Relaxed crystal structures

SrMgMnN2 (P-3m1), relaxed in r2SCAN:
{"group": "P-3m1", "cell": {"a": 3.605, "c": 12.529}, "sites": [["Sr", "2c", 0, 0, 0.246], ["Mn", "2d", "1/3", "2/3", 0.0568], ["Mg", "2d", "1/3", "2/3", 0.5663], ["N", "2d", "1/3", "2/3", 0.895], ["N", "2d", "1/3", "2/3", 0.3887]]}

Li2Mg3Mn2N4 (Pmm2), relaxed in r2SCAN:
{"group": "Pmm2", "cell": {"a": 3.63, "b": 3.471, "c": 10.023}, "sites": [["Mn", "1a", 0, 0, 0.005], ["Mn", "1d", 0.5, 0.5, 0.9829], ["N", "1b", 0, 0.5, 0.1108], ["Li", "1a", 0, 0, 0.2389], ["Li", "1d", 0.5, 0.5, 0.2533], ["N", "1c", 0.5, 0, 0.385], ["Mg", "1a", 0, 0, 0.4766], ["Mg", "1d", 0.5, 0.5, 0.5213], ["N", "1b", 0, 0.5, 0.6078], ["Mg", "1a", 0, 0, 0.7448], ["N", "1c", 0.5, 0, 0.881]]}

CaMg3Mn2N4 (P3m1), relaxed in r2SCAN:
{"group": "P3m1", "cell": {"a": 3.435, "c": 11.807}, "sites": [["Mn", "1b", "1/3", "2/3", 0.0614], ["Mn", "1c", "2/3", "1/3", 0.922], ["N", "1c", "2/3", "1/3", 0.1152], ["Ca", "1a", 0, 0, 0.2511], ["N", "1b", "1/3", "2/3", 0.3912], ["Mg", "1c", "2/3", "1/3", 0.4386], ["Mg", "1b", "1/3", "2/3", 0.5876], ["N", "1c", "2/3", "1/3", 0.6354], ["Mg", "1a", 0, 0, 0.7529], ["N", "1b", "1/3", "2/3", 0.869]]}

MgMn2Sb2 (P-3m1), relaxed in r2SCAN:
{"group": "P-3m1", "cell": {"a": 4.414, "c": 7.152}, "sites": [["Mg", "1a", 0, 0, 0], ["Mn", "2d", "1/3", "2/3", 0.6216], ["Sb", "2d", "1/3", "2/3", 0.2355]]}

CaMgMnN2 (P21/m), relaxed in r2SCAN:
{"group": "P2_1/m", "cell": {"a": 6.062, "b": 3.526, "c": 6.015, "beta": 90.38}, "sites": [["Ca", "2e", 0.7559, 0.25, 0.0076], ["Mn", "2e", 0.0774, 0.25, 0.6266], ["Mg", "2e", 0.4184, 0.25, 0.3597], ["N", "2e", 0.0829, 0.25, 0.2679], ["N", "2e", 0.4143, 0.25, 0.7314]]}
